Relaxed structures from a DFT study of 4H-SiC (P63mc) with Bi on 2.08% of the C sites (1.0×10²¹ cm⁻³); periodic array of neutral dopants, site beside 4 Si (hexagonal), at the undoped r2SCAN lattice

They can include metastable forms, forms that only their symmetry keeps from distorting, and reference structures, such as a clean host or a free molecule. Many lattices were held, and may come from another functional.

A doped cell (1 Bi, 47 C and 48 Si atoms), relaxed in r2SCAN on the undoped crystal's lattice:
96
Lattice="0 0 -10.0772 -9.2335 -5.3309 0 -9.2335 5.3309 0" pbc="T T T"
Si -4.623 -2.669 -10.07
Si -9.233 0.007 -10.07
Si -4.611 2.662 -10.07
C -4.626 -2.671 -8.186
C -10.826 -2.579 -8.192
C -7.641 -2.579 -8.192
C -15.287 0.003 -8.192
C -12.311 0 -8.198
C -9.233 0.011 -8.186
C -6.156 0 -8.198
C -3.18 0.003 -8.192
Bi 0 0 -8.234
C -10.821 2.576 -8.192
C -7.646 2.576 -8.192
C -4.607 2.66 -8.186
Si -6.152 -3.552 -7.551
Si -13.792 -0.901 -7.558
Si -4.675 -0.901 -7.558
Si -10.79 -0.832 -7.558
Si -7.677 -0.832 -7.558
Si -12.352 1.733 -7.558
Si -6.115 1.733 -7.558
Si -9.233 1.773 -7.551
Si -3.082 1.779 -7.551
Si -9.233 -3.12 -7.408
Si -1.915 -1.105 -7.408
Si -7.319 4.225 -7.408
C -6.165 -3.559 -5.656
C -13.832 -0.896 -5.664
C -10.775 -0.868 -5.664
C -7.692 -0.868 -5.664
C -4.635 -0.896 -5.664
C -12.327 1.765 -5.664
C -9.233 1.787 -5.656
C -6.14 1.765 -5.664
C -3.069 1.772 -5.656
C -9.233 -3.49 -5.581
C -1.595 -0.921 -5.581
C -7.639 4.41 -5.581
Si 0 0 -5.057
Si -4.624 -2.669 -5.035
Si -10.79 -2.631 -5.012
Si -7.677 -2.631 -5.012
Si -15.35 -0.002 -5.012
Si -12.311 0 -5.027
Si -9.233 0.008 -5.035
Si -6.156 0 -5.027
Si -3.117 -0.002 -5.012
Si -10.794 2.633 -5.012
Si -7.673 2.633 -5.012
Si -4.61 2.662 -5.035
C -10.786 -2.637 -3.151
C -7.68 -2.637 -3.151
C -15.357 -0.002 -3.151
C -3.11 -0.002 -3.151
C -10.79 2.639 -3.151
C -7.677 2.639 -3.151
C -4.616 -2.665 -3.148
C -12.311 0 -3.144
C -9.233 -0.001 -3.148
C -6.156 0 -3.144
C 0 0 -3.147
C -4.618 2.666 -3.148
Si -7.644 -4.413 -2.584
Si -1.59 0.918 -2.584
Si -9.233 3.495 -2.584
Si -12.324 -1.768 -2.51
Si -9.233 -1.772 -2.517
Si -6.143 -1.768 -2.51
Si -3.082 -1.779 -2.517
Si -13.836 0.894 -2.51
Si -10.774 0.873 -2.51
Si -7.693 0.873 -2.51
Si -4.631 0.894 -2.51
Si -6.152 3.552 -2.517
C -7.638 -4.41 -0.718
C -1.595 0.921 -0.718
C -9.233 3.489 -0.718
C -12.319 -1.77 -0.624
C -9.233 -1.775 -0.622
C -6.148 -1.77 -0.624
C -3.08 -1.778 -0.622
C -13.84 0.892 -0.624
C -10.774 0.878 -0.624
C -7.693 0.878 -0.624
C -4.626 0.892 -0.624
C -6.154 3.553 -0.622
Si 0 0 -0.512
Si -10.781 -2.651 -0.009
Si -7.686 -2.651 -0.009
Si -15.372 0 -0.009
Si -12.311 0 0
Si -6.156 0 0
Si -3.095 0 -0.009
Si -10.78 2.651 -0.009
Si -7.687 2.651 -0.009

A doped cell (1 Bi, 47 C and 48 Si atoms), relaxed in r2SCAN on the undoped crystal's lattice:
96
Lattice="0 0 -10.0772 -9.2335 -5.3309 0 -9.2335 5.3309 0" pbc="T T T"
Si -13.867 -2.654 -10.07
Si -10.772 -2.672 -10.076
Si -7.678 -2.654 -10.07
Si -4.612 -2.662 -10.076
Si -15.371 0.009 -10.07
Si -12.313 -0.02 -10.07
Si -9.232 -0.02 -10.07
Si -6.174 0.009 -10.07
Si -7.7 2.668 -10.076
C -9.179 -5.3 -8.283
C -3.132 0.031 -8.283
C -10.772 2.603 -8.283
C -10.772 -2.675 -8.183
C -7.682 -2.659 -8.188
C -4.609 -2.661 -8.183
C -15.377 0.008 -8.188
C -12.311 -0.015 -8.188
C -9.234 -0.015 -8.188
C -6.168 0.008 -8.188
C -7.703 2.67 -8.183
C -4.63 2.672 -8.188
Si -1.539 -0.888 -8.008
Si -9.216 -3.546 -7.57
Si -6.148 -3.549 -7.554
Si -16.912 -0.878 -7.57
Si -13.85 -0.888 -7.554
Si -10.772 -0.898 -7.554
Si -7.695 -0.888 -7.554
Si -4.632 -0.878 -7.57
Si -12.31 1.758 -7.57
Si -9.235 1.758 -7.57
Si -6.164 1.782 -7.554
Si -3.095 1.785 -7.57
C -12.365 -3.466 -5.668
C -9.179 -3.466 -5.668
C -6.141 -3.546 -5.663
C -16.825 -0.885 -5.668
C -13.85 -0.888 -5.668
C -10.772 -0.905 -5.663
C -7.695 -0.888 -5.668
C -4.72 -0.885 -5.668
C -12.36 1.686 -5.668
C -9.185 1.686 -5.668
C -6.17 1.785 -5.663
Bi -1.539 -0.888 -5.648
Si -10.772 -2.665 -5.036
Si -4.617 -2.666 -5.036
Si -13.895 -2.623 -5.034
Si -7.649 -2.623 -5.034
Si -12.326 -0.061 -5.034
Si -9.219 -0.061 -5.034
Si -15.329 0.018 -5.034
Si -6.215 0.018 -5.034
Si -7.694 2.665 -5.036
Si -8.845 -5.106 -4.874
Si -3.467 0.225 -4.874
Si -10.772 2.216 -4.874
C -10.772 -2.668 -3.151
C -4.614 -2.664 -3.151
C -7.697 2.667 -3.151
C -9.179 -5.299 -3.058
C -13.867 -2.652 -3.146
C -7.678 -2.652 -3.146
C -15.369 0.008 -3.146
C -12.315 -0.022 -3.146
C -9.23 -0.022 -3.146
C -6.176 0.008 -3.146
C -3.133 0.032 -3.058
C -10.772 2.602 -3.058
Si -10.772 -4.433 -2.514
Si -7.638 -4.41 -2.486
Si -15.392 -1.761 -2.512
Si -12.324 -1.787 -2.512
Si -9.221 -1.787 -2.512
Si -6.153 -1.761 -2.512
Si -3.086 -1.782 -2.514
Si -10.772 0.823 -2.486
Si -13.835 0.883 -2.512
Si -7.71 0.883 -2.512
Si -4.673 0.921 -2.486
Si -9.225 3.549 -2.514
C -10.772 -4.439 -0.634
C -7.646 -4.414 -0.624
C -15.399 -1.765 -0.619
C -12.317 -1.792 -0.619
C -9.228 -1.792 -0.619
C -6.146 -1.765 -0.619
C -3.081 -1.779 -0.634
C -10.772 0.832 -0.624
C -13.835 0.891 -0.619
C -7.71 0.891 -0.619
C -4.666 0.917 -0.624
C -9.23 3.552 -0.634
Si -9.191 -5.307 -0.068
Si -3.12 0.024 -0.068
Si -10.772 2.617 -0.068
